Relaxed surfaces of Sc3B4C (R-3m)

Miller indices refer to the conventional cell with roughly a = 3.2 Å, c = 29.1 Å. A slab's termination, or an adsorbate's site, needn't be the most stable one. Unless it was free, the lattice is the bulk crystal's, which may come from another functional.

A (10-17) slab (40 B, 10 C and 30 Sc atoms), relaxed in r2SCAN:
80
Lattice="3.1845 0 0 0 23.5308 0 0 0 26.4439" pbc="T T F"
Sc 2.966 14.978 7.828
Sc 1.612 2.901 8.233
B 1.408 16.676 8.157
B 0.048 4.82 8.306
Sc 0.097 7.27 8.637
Sc 1.502 19.118 8.579
B 1.724 9.095 8.706
B 3.111 20.965 8.676
B 1.643 5.289 8.823
C 0.451 13.097 8.755
B 3.042 17.171 8.78
Sc 1.918 11.549 8.923
Sc 3.126 23.377 9.054
B 0.149 9.622 9.237
B 1.522 21.503 9.181
C 1.38 13.884 9.37
C 0.011 2.013 9.465
B 3.091 18.149 10.312
B 1.657 6.334 10.397
Sc 1.53 16.015 10.526
Sc 0.01 4.219 10.658
B 0.143 10.717 10.738
B 1.532 22.553 10.729
Sc 1.697 8.72 11.025
Sc 3.117 20.524 10.988
Sc 0.015 13.248 11.132
B 1.515 18.586 11.088
Sc 1.561 1.519 11.159
B 0.069 6.769 11.153
B 1.706 11.236 11.439
B 3.126 23.019 11.483
C 3.154 15.35 11.913
C 1.588 3.569 12.041
B 1.528 19.562 12.639
B 0.075 7.769 12.697
Sc 3.152 17.495 12.841
B 1.676 12.25 12.938
B 3.126 0.464 12.987
Sc 1.602 5.701 12.96
Sc 0.095 10.25 13.197
Sc 1.534 22.015 13.197
Sc 1.602 14.798 13.434
B 3.126 20.035 13.408
B 1.676 8.249 13.457
Sc 3.152 3.005 13.554
B 0.075 12.73 13.698
B 1.528 0.937 13.755
C 1.588 16.931 14.354
C 3.154 5.15 14.482
B 3.126 21.012 14.912
B 1.706 9.264 14.956
B 0.069 13.731 15.242
Sc 1.561 18.981 15.236
B 1.515 1.913 15.307
Sc 0.015 7.251 15.263
Sc 1.697 11.78 15.37
Sc 3.117 23.506 15.406
B 0.143 9.782 15.657
Sc 0.01 16.281 15.737
B 1.532 21.478 15.665
Sc 1.53 4.485 15.869
B 1.657 14.165 15.998
B 3.091 2.351 16.083
C 0.011 18.487 16.93
C 1.38 6.615 17.025
B 0.149 10.878 17.158
B 1.522 22.527 17.213
Sc 3.126 20.653 17.34
Sc 1.918 8.951 17.472
B 3.042 3.328 17.615
C 0.451 7.403 17.64
B 1.643 15.211 17.572
B 1.724 11.405 17.689
B 3.111 23.066 17.719
Sc 1.502 1.381 17.816
Sc 0.097 13.229 17.757
B 0.048 15.68 18.089
B 1.408 3.824 18.238
Sc 1.612 17.598 18.161
Sc 2.966 5.522 18.566

A (10-17) slab (40 B, 10 C and 30 Sc atoms), relaxed in r2SCAN with the first 28 atoms held:
80
Lattice="6.369 0 0 -1.5922 11.7654 0 0 0 25.8797" pbc="T T F"
B 0 9.699 10.939
B 3.184 9.699 10.939
C 0 2.112 11.503
C 3.184 2.112 11.503
B 1.592 6.29 12.068
B 4.777 6.29 12.068
Sc 0 4.188 12.343
Sc 3.184 4.188 12.343
B 0 10.704 12.478
B 3.184 10.704 12.478
Sc 1.592 8.749 12.658
Sc 4.777 8.749 12.658
B 0 6.793 12.837
B 3.184 6.793 12.837
Sc 1.592 1.544 12.973
Sc 4.777 1.544 12.973
B 1.592 11.207 13.248
B 4.777 11.207 13.248
C 1.592 3.62 13.812
C 4.777 3.62 13.812
B 0 7.799 14.376
B 3.184 7.799 14.376
Sc 1.592 5.697 14.652
Sc 4.777 5.697 14.652
B 0 0.447 14.787
B 3.184 0.447 14.787
Sc 0 10.257 14.966
Sc 3.184 10.257 14.966
Sc 0 1.386 7.687
Sc 3.184 1.386 7.687
B 1.592 3.322 7.724
B 4.777 3.322 7.724
Sc 1.592 5.797 8.045
Sc 4.777 5.797 8.045
B 0 7.662 8.116
B 3.185 7.662 8.116
B 0 3.8 8.229
B 3.185 3.8 8.229
Sc 0 10.093 8.513
Sc 3.184 10.093 8.513
B 1.592 8.201 8.626
B 4.777 8.201 8.626
C 1.592 0.504 8.936
C 4.777 0.504 8.936
B 0.001 4.856 9.789
B 3.186 4.856 9.789
Sc 1.593 2.719 10.082
Sc 4.778 2.719 10.082
B 1.592 9.256 10.182
B 4.776 9.256 10.182
Sc 0.003 7.243 10.425
Sc 3.187 7.243 10.425
B 1.594 5.288 10.545
B 4.779 5.288 10.545
Sc 0 0.008 10.627
Sc 3.185 0.008 10.627
B 1.636 8.259 15.111
B 4.82 8.259 15.111
Sc -0.037 2.987 15.283
Sc 3.148 2.987 15.283
B 1.574 0.893 15.542
B 4.759 0.893 15.542
C -0.266 5.068 16.426
C 2.918 5.068 16.426
B 1.649 9.315 16.688
B 4.834 9.315 16.688
Sc 0.248 7.388 16.905
Sc 3.433 7.388 16.905
C 1.959 5.857 17
C 5.144 5.857 17
B 1.525 1.865 17.052
B 4.71 1.865 17.052
B 0.042 9.824 17.243
B 3.226 9.824 17.243
Sc 1.597 11.677 17.305
Sc 4.781 11.677 17.305
B -0.099 2.349 17.679
B 3.085 2.349 17.679
Sc 1.465 4.004 18.055
Sc 4.649 4.004 18.055

A (01-15) slab (40 B, 10 C and 30 Sc atoms), relaxed in r2SCAN:
80
Lattice="3.1845 0 0 0 21.7387 0 0 0 27.3956" pbc="T T F"
Sc 1.197 11.278 7.421
Sc 0.017 0.545 7.692
B 2.978 9.501 7.922
B 1.612 20.601 8.064
B 1.421 9.141 8.523
Sc 3.12 7.152 8.649
C 2.685 12.233 8.564
Sc 1.629 18.201 8.705
B 0.022 20.156 8.697
B 1.554 5.389 9.038
B 0.05 16.435 9.051
C 1.763 12.276 9.584
Sc 0.1 14.075 9.626
C 0.001 1.425 9.676
Sc 1.588 2.974 9.693
B 3.155 4.955 9.681
B 1.647 15.965 9.663
Sc 3.172 10.528 10.13
B 1.526 8.446 10.253
B 0.021 19.39 10.336
Sc 1.605 21.56 10.264
B 3.141 8.105 11.058
B 1.61 19.043 11.15
B 3.176 4.168 11.327
Sc 1.568 6.163 11.256
B 1.639 15.089 11.291
Sc 0.029 17.115 11.308
Sc 1.618 12.61 12.032
B 1.595 3.782 12.128
B 0.03 14.679 12.074
Sc 0.011 1.759 12.168
C 0.007 11.074 12.288
C 1.601 0.209 12.435
Sc 1.584 9.482 12.649
B 3.164 7.387 12.746
B 1.604 18.29 12.83
Sc 0.012 20.367 12.777
B 1.586 7.016 13.566
B 0.003 17.896 13.644
Sc 0.007 5.03 13.674
B 0.011 13.902 13.703
Sc 1.599 15.899 13.674
B 1.612 3.044 13.781
B 1.594 13.509 14.517
B 0.034 2.673 14.601
Sc 0.001 11.432 14.57
Sc 1.614 0.578 14.698
C 1.597 9.851 14.912
C 0.007 20.725 15.059
B 1.603 6.279 15.219
Sc 0.002 8.301 15.179
B 3.168 17.12 15.273
Sc 1.58 19.189 15.315
B 0.022 5.892 16.02
Sc 3.169 14.684 16.039
Sc 1.63 3.897 16.091
B 1.559 16.709 16.056
B 1.588 12.756 16.197
B 0.057 1.956 16.289
B 3.177 12.409 17.011
B 1.672 1.615 17.094
Sc 1.593 10.239 17.083
Sc 0.026 21.271 17.217
B 0.043 5.105 17.666
Sc 1.61 7.086 17.654
C 0.012 8.635 17.671
B 1.551 15.833 17.684
Sc 3.098 17.724 17.721
C 1.435 19.523 17.763
B 1.644 4.671 18.309
B 3.148 15.364 18.296
Sc 1.569 13.598 18.642
Sc 0.078 2.908 18.698
B 3.176 11.642 18.65
B 1.777 0.92 18.824
C 0.513 19.566 18.783
B 1.586 11.197 19.283
B 0.22 0.559 19.425
Sc 3.181 9.515 19.655
Sc 2.001 20.521 19.926

A (01-18) slab (20 B, 5 C and 15 Sc atoms), relaxed in r2SCAN:
40
Lattice="3.1845 0 0 0 12.2923 0 0 0 24.6093" pbc="T T F"
B 0 4.722 7.73
B 1.592 0.42 7.843
Sc 1.592 7.054 7.81
C 0 8.599 7.829
Sc 0 2.251 7.852
Sc 1.592 10.145 7.892
B 1.592 4.305 8.066
B 0 12.148 8.349
B 1.592 3.165 9.672
B 0 11.024 9.805
Sc 0 5.342 10.08
C 1.592 6.897 10.06
Sc 0 8.472 10.093
Sc 1.592 0.719 10.175
B 0 2.682 10.386
B 1.592 10.494 10.519
B 0 1.594 11.887
B 1.592 9.425 11.99
Sc 1.592 3.656 12.292
C 0 5.239 12.305
Sc 1.592 6.821 12.318
Sc 0 11.385 12.305
B 1.592 1.053 12.619
B 0 8.884 12.722
B 1.592 12.276 14.091
B 0 7.796 14.224
Sc 1.592 9.758 14.434
Sc 0 2.005 14.516
C 1.592 3.58 14.55
Sc 0 5.136 14.529
B 0 11.746 14.804
B 1.592 7.313 14.937
B 0 10.621 16.26
B 1.592 6.172 16.543
Sc 1.592 0.332 16.717
C 0 1.879 16.781
Sc 1.592 3.423 16.799
Sc 0 8.226 16.757
B 1.592 10.058 16.766
B 0 5.755 16.879

A (0 1 -1 11) slab (24 B, 6 C and 18 Sc atoms), relaxed in r2SCAN with the first 18 atoms held:
48
Lattice="3.1845 0 0 1.5922 14.1163 0 0 0 26.3601" pbc="T T F"
Sc 3.184 5.933 11.213
B 3.184 8.583 11.299
B 1.592 7.925 11.94
Sc 1.592 10.453 11.9
B 1.592 12.98 11.86
B 3.184 12.322 12.502
Sc 1.592 0.856 12.587
C 3.184 2.407 12.862
Sc 1.592 3.958 13.137
B 1.592 6.608 13.223
Sc 3.184 8.477 13.824
B 3.184 11.005 13.785
B 3.184 5.949 13.864
B 1.592 10.346 14.426
Sc 1.592 12.996 14.512
C 1.592 0.431 14.787
Sc 3.184 1.982 15.062
B 3.184 4.632 15.147
B 3.184 12.196 7.726
Sc 3.185 0.157 8.089
B 1.592 11.793 8.09
B 3.185 2.605 8.263
B 1.592 2.111 8.53
Sc 1.592 4.888 8.717
C 3.185 6.415 8.99
Sc 1.592 7.938 9.241
B 1.592 10.473 9.411
B 1.592 0.754 9.933
B 3.184 9.858 10.011
Sc 3.184 12.382 10.053
B 3.184 0.157 10.579
Sc 3.184 2.849 10.678
C 1.592 4.39 10.919
Sc 1.592 6.533 15.666
B 1.592 9.067 15.722
B 1.592 4.044 15.777
B 3.184 8.41 16.33
Sc 3.185 10.991 16.454
C 1.592 12.586 16.917
Sc 1.592 0.039 16.987
B 1.592 2.674 17.162
B 3.184 2.156 17.463
B 3.185 7.051 17.582
Sc 3.184 4.614 17.716
B 1.592 6.405 18.008
Sc 1.592 8.873 18.315
C 3.185 10.406 18.707
Sc 1.592 11.8 18.957
